Relaxed surfaces of CdTb2Te4 (Fd-3m)

Miller indices refer to the conventional cell with roughly a = 12.6 Å. A slab's termination, or an adsorbate's site, needn't be the most stable one. Unless it was free, the lattice is the bulk crystal's, which may come from another functional.

A (100) slab (8 Cd, 16 Tb and 32 Te atoms), relaxed in r2SCAN with the first 26 atoms held:
56
Lattice="8.9196 0 0 0 17.8391 0 0 0 27.9942" pbc="T T F"
Te 4.46 0.093 12.354
Tb 2.23 2.23 12.42
Tb 6.69 2.23 12.42
Te 4.46 4.366 12.354
Te 4.46 9.013 12.354
Tb 2.23 11.149 12.42
Tb 6.69 11.149 12.42
Te 4.46 13.286 12.354
Te 0 0.093 12.486
Te 0 4.366 12.486
Te 0 9.013 12.486
Te 0 13.286 12.486
Cd 4.46 6.69 13.997
Cd 4.46 15.609 13.997
Te 2.137 2.23 15.508
Te 6.783 2.23 15.508
Te 2.137 11.149 15.508
Te 6.783 11.149 15.508
Tb 0 0 15.574
Tb 0 4.46 15.574
Te 2.137 6.69 15.64
Te 6.783 6.69 15.64
Tb 0 8.92 15.574
Tb 0 13.379 15.574
Te 2.137 15.609 15.64
Te 6.783 15.609 15.64
Te 2.326 6.787 8.925
Te 6.593 6.787 8.925
Te 2.326 15.512 8.925
Te 6.593 15.512 8.925
Te 2.624 2.23 9.226
Te 6.296 2.23 9.226
Tb 4.46 4.839 9.447
Tb 4.46 9.031 9.413
Te 2.314 11.149 9.35
Te 6.606 11.149 9.35
Tb 4.46 13.267 9.413
Tb 4.46 17.459 9.447
Cd 0 2.23 9.765
Cd 0 6.947 10.516
Cd 0 15.352 10.516
Cd 4.46 11.149 17.279
Cd 4.46 2.23 17.468
Cd 0 2.23 18.443
Tb 2.395 6.853 18.559
Tb 6.525 6.853 18.559
Tb 2.395 15.446 18.559
Tb 6.525 15.446 18.559
Te 0 8.703 18.667
Te 0 13.596 18.667
Te 0 4.849 18.757
Te 0 17.45 18.757
Te 4.46 4.628 18.968
Te 4.46 17.671 18.968
Te 4.46 8.934 19.092
Te 4.46 13.365 19.092

A (111) slab (8 Cd, 16 Tb and 32 Te atoms), relaxed in r2SCAN:
56
Lattice="8.9196 0 0 0 15.4491 0 0 0 29.9456" pbc="T T F"
Tb 6.69 3.697 8.309
Te 2.23 9.317 9.203
Te 0.279 12.823 9.316
Te 4.18 12.823 9.316
Te 4.506 5.016 9.579
Te 8.873 5.016 9.579
Te 6.69 8.959 9.563
Te 6.69 1.228 9.686
Te 2.23 1.339 9.708
Cd 2.23 6.725 9.79
Cd 6.69 13.497 9.975
Tb 0.006 10.339 11.098
Tb 4.454 10.339 11.098
Tb 2.23 14.157 11.262
Tb 6.69 6.564 11.366
Tb 0.08 2.44 11.502
Tb 4.38 2.44 11.502
Te 2.23 11.543 12.922
Te 6.69 3.891 13.011
Te 4.486 7.819 13.028
Te 8.894 7.819 13.028
Te 6.69 11.547 12.967
Te 2.23 3.748 13.244
Te 0.106 15.409 13.228
Te 4.354 15.409 13.228
Cd 2.23 6.473 14.149
Cd 6.69 14.101 14.243
Tb 6.69 9.095 14.842
Tb 2.23 1.205 15.104
Cd 2.23 11.648 15.703
Cd 6.69 3.827 15.797
Te 6.69 6.551 16.701
Te 4.565 10.339 16.717
Te 8.814 10.339 16.717
Te 0.026 2.481 16.918
Te 4.434 2.481 16.918
Te 2.23 6.408 16.935
Te 2.23 14.202 16.979
Te 6.69 14.206 17.024
Tb 4.54 7.859 18.444
Tb 8.839 7.859 18.444
Tb 2.23 3.736 18.58
Tb 6.69 11.592 18.683
Tb 4.466 15.41 18.848
Tb 8.913 15.41 18.848
Cd 2.23 12.251 19.971
Cd 6.69 3.574 20.156
Te 6.69 8.96 20.237
Te 2.23 9.072 20.26
Te 2.23 1.34 20.382
Te 0.046 5.284 20.366
Te 4.414 5.284 20.366
Te 4.739 12.926 20.629
Te 8.64 12.926 20.629
Te 6.69 0.982 20.743
Tb 2.23 6.602 21.637

A (100) slab (4 Cd, 8 Tb and 16 Te atoms), relaxed in r2SCAN with the first 14 atoms held:
28
Lattice="8.9196 0 0 0 8.9196 0 0 0 26.4834" pbc="T T F"
Cd 2.23 0 10.844
Tb 6.69 2.23 12.42
Te 4.553 4.46 12.354
Te 8.826 4.46 12.354
Tb 6.69 6.69 12.42
Te 4.553 0 12.486
Te 8.826 0 12.486
Cd 2.23 4.46 13.997
Te 6.69 2.137 15.508
Te 6.69 6.783 15.508
Tb 0 0 15.574
Tb 4.46 0 15.574
Te 2.23 2.137 15.64
Te 2.23 6.783 15.64
Te 2.23 2.263 9.025
Te 2.23 6.657 9.025
Te 6.69 2.577 9.117
Te 6.69 6.343 9.117
Tb 0.235 4.46 9.465
Tb 4.225 4.46 9.465
Cd 6.69 0 9.927
Cd 6.69 4.46 17.54
Te 0.113 0 18.575
Te 4.347 0 18.575
Tb 2.23 2.221 18.593
Tb 2.23 6.699 18.593
Te 0.18 4.46 18.96
Te 4.28 4.46 18.96

A (311) slab (6 Cd, 12 Tb and 24 Te atoms), relaxed in r2SCAN with the first 18 atoms held:
42
Lattice="8.9196 0 0 -4.4598 14.7914 0 0 0 26.7899" pbc="T T F"
Te 0.093 1.373 11.493
Te 4.366 1.373 11.493
Te -2.23 8.853 11.533
Te 2.23 8.797 11.652
Cd 6.69 6.051 12.028
Tb 2.23 3.362 12.504
Tb 0 10.757 12.504
Tb 4.46 10.757 12.504
Cd 6.69 0.672 12.979
Te -2.23 12.718 13.355
Te 0.093 5.351 13.514
Te 4.366 5.351 13.514
Te 2.23 12.662 13.475
Tb 2.23 7.396 14.405
Te 2.23 2.13 15.336
Te 0.093 9.441 15.297
Te 4.366 9.441 15.297
Te 6.69 2.073 15.456
Te 4.752 8.273 7.325
Te 6.711 1.098 7.385
Te 2.225 0.911 7.903
Cd 1.987 13.597 8.825
Tb -0.041 2.725 8.876
Tb 4.519 2.69 8.857
Tb -2.644 10.135 8.896
Cd 3.334 7.35 9.448
Te 6.684 4.738 9.482
Te -0.194 11.949 9.524
Te 2.288 4.699 9.604
Te 4.366 12.226 9.728
Tb -2.223 14.162 10.522
Cd -1.994 14.09 15.975
Cd -2.246 8.017 16.068
Tb 4.44 4.179 16.221
Tb 2.254 11.548 16.234
Tb 0.017 4.016 16.556
Te 2.273 6.007 17.121
Te 4.627 13.036 17.346
Te 6.648 5.796 17.589
Te 0.293 13.401 17.554
Tb 7.192 0.427 17.852
Te -0.387 2.622 19.131

A (210) slab (8 Cd, 16 Tb and 32 Te atoms), relaxed in r2SCAN with the first 21 atoms held:
56
Lattice="12.6142 0 0 -6.3071 14.1031 0 0 0 26.7805" pbc="T T F"
Te 9.527 5.73 11.921
Te 0.066 12.663 11.862
Tb 0 5.641 11.95
Te 3.088 5.553 11.98
Tb 3.154 12.693 11.95
Te 6.241 12.722 12.039
Cd 7.884 3.526 12.656
Te 3.088 1.499 13.331
Te -0.066 8.432 13.272
Te 9.527 1.322 13.39
Tb 0 1.41 13.361
Tb -3.154 8.462 13.361
Te 6.373 8.491 13.449
Cd -1.577 13.398 14.066
Te 0.066 4.201 14.683
Te 3.22 11.371 14.742
Tb 3.154 4.231 14.771
Te -3.22 11.194 14.801
Tb 6.307 11.282 14.771
Te 6.241 4.26 14.86
Cd 1.577 9.167 15.476
Te 9.087 4.586 7.445
Te 3.468 4.029 7.588
Tb 6.152 4.86 8.219
Te 3.361 0.159 8.814
Te 6.451 7.639 9.006
Cd 10.065 2.583 9.084
Te 2.889 14.06 9.078
Te -0.14 7.069 9.213
Tb 9.452 7.028 9.27
Tb 6.275 0.341 9.563
Tb 2.968 2.916 10.256
Te 3.073 10.121 10.354
Cd -4.013 12.445 10.538
Te -0.108 2.838 10.598
Te 6.088 3.066 10.611
Te -2.948 9.848 10.559
Tb 0.143 9.665 10.651
Cd 4.629 7.919 11.197
Tb 9.255 0.083 16.056
Te 9.425 6.904 16.058
Te 12.394 0.018 16.193
Te 3.24 6.949 16.175
Tb 6.332 7.102 16.335
Te -0.013 14.05 16.369
Cd -1.69 4.7 17.027
Tb -2.824 9.6 17.259
Te 3.356 2.576 17.392
Tb 6.411 2.827 17.402
Te 6.733 9.849 17.524
Cd 0.503 2.317 17.611
Te 0.025 9.571 17.78
Te 9.332 2.478 17.896
Tb 3.024 5.263 18.569
Te 5.966 5.449 18.98
Te 0.094 4.524 19.252
